Relaxed structures: P-3m1 HfSe2(0001) on Fm-3m ZrO2(111)

7 cells of HfSe2(0001) on 7 of ZrO2(111), with [4-510] along [2-31]; the film is strained by −4.3% and −4.3% in the plane and +2.9% along its normal. The learned potential PET-MAD placed the film on the substrate, for up to three pairs of terminations. DFT then relaxed up to 6 Å on each side of the interface, with the rest of the substrate held and the rest of the film rigid, and the same atoms of each slab alone.

The interface (28 Hf, 98 O, 56 Se and 49 Zr atoms), relaxed in r2SCAN+rVV10:
231
Lattice="-1.7963 9.3339 0 -7.1852 -6.2226 0 0 0 57.6" pbc="T T F"
O -7.182 -4.148 6.625
O -5.386 -1.037 6.625
O -1.793 -1.037 6.625
O -7.182 2.074 6.625
O -3.59 2.074 6.625
O -5.386 5.186 6.625
O -1.793 5.186 6.625
Zr -5.391 -3.12 7.42
Zr -7.187 -0.008 7.42
Zr -3.594 -0.008 7.42
Zr -5.391 3.103 7.42
Zr -1.798 3.103 7.42
Zr -3.594 6.214 7.42
Zr -1.798 9.326 7.42
O -7.183 -2.076 8.159
O -3.591 -2.076 8.159
O -5.387 1.035 8.159
O -1.794 1.035 8.159
O -7.183 4.146 8.159
O -3.591 4.146 8.159
O -1.794 7.258 8.159
O -5.388 -3.113 9.567
O -7.184 -0.002 9.567
O -3.592 -0.002 9.567
O -5.388 3.109 9.567
O -1.796 3.109 9.567
O -3.592 6.221 9.567
O -1.796 9.332 9.567
Zr -7.19 -2.076 10.313
Zr -3.597 -2.076 10.313
Zr -5.393 1.035 10.313
Zr -1.801 1.035 10.313
Zr -7.19 4.146 10.313
Zr -3.597 4.146 10.313
Zr -1.801 7.257 10.313
O -7.184 -4.15 11.042
O -5.388 -1.039 11.042
O -1.796 -1.039 11.042
O -7.184 2.073 11.042
O -3.592 2.072 11.042
O -5.388 5.184 11.042
O -1.796 5.184 11.042
O -7.185 -2.074 12.512
O -3.593 -2.074 12.512
O -5.389 1.037 12.512
O -1.796 1.037 12.512
O -7.185 4.148 12.512
O -3.593 4.148 12.512
O -1.796 7.26 12.512
Zr -7.185 -4.148 13.245
Zr -5.389 -1.037 13.245
Zr -1.796 -1.037 13.245
Zr -7.185 2.074 13.245
Zr -3.593 2.074 13.245
Zr -5.389 5.186 13.245
Zr -1.796 5.186 13.245
O -5.389 -3.111 13.978
O -7.185 0 13.978
O -3.593 0 13.978
O 0 0 13.978
O -5.389 3.111 13.978
O -1.796 3.111 13.978
O -3.593 6.223 13.978
O -7.185 -4.148 15.445
O -5.389 -1.037 15.445
O -1.796 -1.037 15.445
O -7.185 2.074 15.445
O -3.593 2.074 15.445
O -5.389 5.186 15.445
O -1.796 5.186 15.445
Zr -5.389 -3.111 16.178
Zr -7.185 0 16.178
Zr -3.593 0 16.178
Zr 0 0 16.178
Zr -5.389 3.111 16.178
Zr -1.796 3.111 16.178
Zr -3.593 6.223 16.178
O -7.185 -2.074 16.912
O -3.593 -2.074 16.912
O -5.389 1.037 16.912
O -1.796 1.037 16.912
O -7.185 4.148 16.912
O -3.593 4.148 16.912
O -1.796 7.26 16.912
O -5.389 -3.111 18.378
O -7.185 0 18.378
O -3.593 0 18.378
O 0 0 18.378
O -5.389 3.111 18.378
O -1.796 3.111 18.378
O -3.593 6.223 18.378
Zr -7.185 -2.074 19.112
Zr -3.593 -2.074 19.112
Zr -5.389 1.037 19.112
Zr -1.796 1.037 19.112
Zr -7.185 4.148 19.112
Zr -3.593 4.148 19.112
Zr -1.796 7.26 19.112
O -7.185 -4.148 19.845
O -5.389 -1.037 19.845
O -1.796 -1.037 19.845
O -7.185 2.074 19.845
O -3.593 2.074 19.845
O -5.389 5.186 19.845
O -1.796 5.186 19.845
O -7.182 -2.075 21.32
O -3.596 -2.076 21.32
O -5.388 1.038 21.323
O -1.798 1.039 21.321
O -7.186 4.15 21.321
O -3.592 4.145 21.32
O -1.795 7.262 21.316
Zr -1.794 -1.037 22.044
Zr -7.186 2.076 22.049
Zr -1.796 5.184 22.044
Zr -7.183 -4.148 22.059
Zr -5.391 -1.04 22.053
Zr -3.591 2.075 22.05
Zr -5.392 5.188 22.052
O -5.388 -3.114 22.802
O -7.188 0.004 22.787
O -3.591 -0.005 22.789
O -0.006 0 22.791
O -5.391 3.113 22.792
O -1.791 3.117 22.793
O -3.589 6.221 22.781
O -7.187 -4.154 24.207
O -5.398 -1.033 24.199
O -1.798 -1.05 24.193
O -7.192 2.081 24.197
O -3.586 2.073 24.194
O -5.376 5.19 24.199
O -1.796 5.192 24.194
Zr -7.189 0.003 24.923
Zr -3.589 -0.004 24.918
Zr -0.007 -0.005 24.935
Zr -5.391 3.113 24.924
Zr -1.794 3.12 24.933
Zr -3.587 6.221 24.92
Zr -5.385 -3.112 24.955
O -7.196 -2.071 25.711
O -3.606 -2.073 25.709
O -1.801 1.009 25.703
O -5.395 1.052 25.69
O -3.571 4.145 25.704
O -7.168 4.159 25.71
O -1.8 7.264 25.714
Se -5.672 -2.86 28.602
Se -2.336 -1.521 28.625
Se -5.16 0.692 28.646
Se -1.835 2.043 28.623
Se -7.993 2.911 28.613
Se -4.662 4.251 28.628
Se -1.317 5.585 28.619
Hf -6.961 -4.489 30.229
Hf -6.447 -0.936 30.243
Hf -5.937 2.62 30.248
Hf -2.6 3.959 30.249
Hf -5.42 6.178 30.244
Hf -3.108 0.402 30.252
Hf -2.085 7.51 30.253
Se -7.723 -2.567 31.865
Se -4.392 -1.237 31.871
Se -1.051 0.11 31.869
Se -7.217 0.988 31.872
Se -3.88 2.329 31.874
Se -6.711 4.55 31.865
Se -3.369 5.881 31.873
Se -5.674 -2.861 35.004
Se -2.338 -1.528 35.004
Se -5.16 0.694 35.004
Se -1.824 2.028 35.004
Se -7.983 2.917 35.004
Se -4.647 4.25 35.004
Se -1.311 5.584 35.004
Hf -6.956 -4.488 36.627
Hf -6.442 -0.932 36.627
Hf -3.106 0.401 36.627
Hf -5.929 2.623 36.627
Hf -2.593 3.957 36.627
Hf -5.416 6.179 36.627
Hf -2.08 7.512 36.627
Se -7.728 -2.563 38.25
Se -4.392 -1.23 38.25
Se -1.056 0.103 38.25
Se -7.214 0.992 38.25
Se -3.878 2.326 38.25
Se -6.701 4.548 38.25
Se -3.365 5.881 38.25
Se -5.674 -2.861 41.371
Se -2.338 -1.528 41.371
Se -5.16 0.694 41.371
Se -1.824 2.028 41.371
Se -7.983 2.917 41.371
Se -4.647 4.25 41.371
Se -1.311 5.584 41.371
Hf -6.956 -4.488 42.994
Hf -6.442 -0.932 42.994
Hf -3.106 0.401 42.994
Hf -5.929 2.623 42.994
Hf -2.593 3.957 42.994
Hf -5.416 6.179 42.994
Hf -2.08 7.512 42.994
Se -7.728 -2.563 44.618
Se -4.392 -1.23 44.618
Se -1.056 0.103 44.618
Se -7.214 0.992 44.618
Se -3.878 2.326 44.618
Se -6.701 4.548 44.618
Se -3.365 5.881 44.618
Se -5.679 -2.864 47.786
Se -2.343 -1.53 47.786
Se -5.166 0.692 47.786
Se -1.83 2.026 47.786
Se -7.988 2.915 47.786
Se -4.652 4.248 47.786
Se -1.316 5.581 47.786
Hf -6.954 -4.496 49.406
Hf -6.441 -0.94 49.406
Hf -3.105 0.393 49.406
Hf -5.928 2.615 49.406
Hf -2.592 3.949 49.406
Hf -5.414 6.171 49.406
Hf -2.078 7.505 49.406
Se -7.731 -2.566 51.027
Se -4.395 -1.233 51.027
Se -1.059 0.101 51.027
Se -7.218 0.99 51.027
Se -3.882 2.323 51.027
Se -6.705 4.546 51.027
Se -3.369 5.879 51.027

The strained slab of P-3m1 HfSe2(0001) alone (28 Hf and 56 Se atoms), relaxed in r2SCAN+rVV10:
84
Lattice="-1.7963 9.3339 0 -7.1852 -6.2226 0 0 0 35.84" pbc="T T F"
Se -5.687 -2.855 6.726
Se -2.352 -1.522 6.726
Se -5.174 0.701 6.726
Se -1.838 2.034 6.726
Se -7.997 2.923 6.726
Se -4.661 4.257 6.726
Se -1.325 5.59 6.726
Hf -6.968 -4.487 8.352
Hf -6.454 -0.932 8.352
Hf -3.118 0.402 8.351
Hf -5.941 2.624 8.351
Hf -2.605 3.958 8.352
Hf -5.428 6.18 8.352
Hf -2.092 7.513 8.351
Se -7.738 -2.56 9.977
Se -4.401 -1.227 9.977
Se -1.066 0.107 9.977
Se -7.224 0.996 9.977
Se -3.889 2.329 9.977
Se -6.711 4.551 9.977
Se -3.375 5.885 9.977
Se -5.681 -2.857 13.113
Se -2.345 -1.524 13.113
Se -5.168 0.699 13.113
Se -1.832 2.032 13.113
Se -7.991 2.921 13.113
Se -4.655 4.254 13.113
Se -1.319 5.588 13.113
Hf -6.963 -4.484 14.736
Hf -6.45 -0.928 14.736
Hf -3.114 0.405 14.736
Hf -5.937 2.627 14.736
Hf -2.601 3.961 14.736
Hf -5.424 6.183 14.736
Hf -2.088 7.517 14.736
Se -7.735 -2.559 16.36
Se -4.399 -1.226 16.36
Se -1.063 0.108 16.36
Se -7.222 0.997 16.36
Se -3.886 2.33 16.36
Se -6.709 4.552 16.36
Se -3.373 5.886 16.36
Se -5.681 -2.857 19.481
Se -2.345 -1.524 19.481
Se -5.168 0.699 19.481
Se -1.832 2.032 19.481
Se -7.991 2.921 19.481
Se -4.655 4.254 19.481
Se -1.319 5.588 19.481
Hf -6.963 -4.484 21.104
Hf -6.45 -0.928 21.104
Hf -3.114 0.405 21.104
Hf -5.937 2.627 21.104
Hf -2.601 3.961 21.104
Hf -5.424 6.183 21.104
Hf -2.088 7.517 21.104
Se -7.735 -2.559 22.727
Se -4.399 -1.226 22.727
Se -1.063 0.108 22.727
Se -7.222 0.997 22.727
Se -3.886 2.33 22.727
Se -6.709 4.552 22.727
Se -3.373 5.886 22.727
Se -5.687 -2.859 25.895
Se -2.351 -1.526 25.895
Se -5.173 0.696 25.895
Se -1.837 2.03 25.895
Se -7.996 2.919 25.895
Se -4.66 4.252 25.895
Se -1.324 5.585 25.895
Hf -6.962 -4.492 27.516
Hf -6.449 -0.936 27.516
Hf -3.113 0.397 27.516
Hf -5.935 2.62 27.516
Hf -2.599 3.953 27.516
Hf -5.422 6.175 27.516
Hf -2.086 7.509 27.516
Se -7.739 -2.562 29.137
Se -4.403 -1.228 29.137
Se -1.067 0.105 29.137
Se -7.226 0.994 29.137
Se -3.89 2.327 29.137
Se -6.713 4.55 29.137
Se -3.377 5.883 29.137
